Relaxed point defects in CrB4 (Pnnm)

Each is one defect in a periodic cell, named by the atoms that it adds and removes. Nearby atoms may have rearranged, and its site needn't be the most stable one. Unless it was free, the lattice is the bulk crystal's, which may come from another functional.

One interstitial H atom (B48Cr12H), relaxed in r2SCAN with the lattice free:
61
Lattice="0 0.0001 8.5901 -4.697 5.4446 5.7267 -4.7046 -5.4512 -5.7268" pbc="T T T"
B -5.5 -3.465 -2.857
B -3.653 -3.718 -2.83
Cr -2.359 -2.725 -1.452
B -3.647 -3.706 -0.009
B -5.479 -3.448 -0.009
B -3.93 -2.001 -0.01
B -5.765 -1.743 -0.009
Cr -2.358 -2.725 1.431
B -8.123 -1.002 1.422
B -3.398 -0.967 1.406
B -6.285 -0.721 1.422
B -1.57 -0.725 1.419
B -7.798 0.68 1.422
B -3.127 0.729 1.42
B -5.985 0.977 1.421
B -1.293 0.978 1.422
B -3.652 -3.719 2.81
B -5.5 -3.465 2.835
B -3.927 -1.98 2.803
B -5.758 -1.749 2.849
B -3.641 1.745 2.847
Cr -4.698 0 2.851
B -5.478 1.995 2.859
H -3.943 -2.821 4.285
Cr -7.048 -2.729 4.284
Cr -2.387 -2.722 4.285
B -8.108 -0.991 4.286
B -3.375 -0.927 4.285
B -6.274 -0.729 4.286
B -1.558 -0.732 4.286
B -7.815 0.706 4.299
B -3.138 0.752 4.286
B -5.99 0.975 4.287
B -1.291 0.981 4.292
Cr -2.35 2.723 4.286
B -5.756 -1.749 5.72
Cr -4.697 -0.001 5.717
Cr -0.001 -0.002 5.714
B -3.643 1.745 5.721
B -5.478 1.997 5.717
B -3.925 3.444 5.715
B -5.758 3.701 5.716
B -3.926 -1.98 5.768
B -8.115 -0.993 7.147
B -6.28 -0.724 7.148
B -1.57 -0.727 7.15
B -7.815 0.705 7.134
B -3.13 0.73 7.149
B -5.99 0.978 7.147
B -1.295 0.977 7.141
Cr -2.351 2.72 7.148
B -3.398 -0.967 7.165
Cr -9.399 -0.008 8.579
Cr -4.703 0.001 8.582
B -3.639 1.742 8.582
B -5.476 1.996 8.574
B -3.924 3.443 8.584
B -5.755 3.701 8.571
Cr -4.695 5.443 8.584
B -3.922 3.446 11.44
B -5.753 3.7 11.453
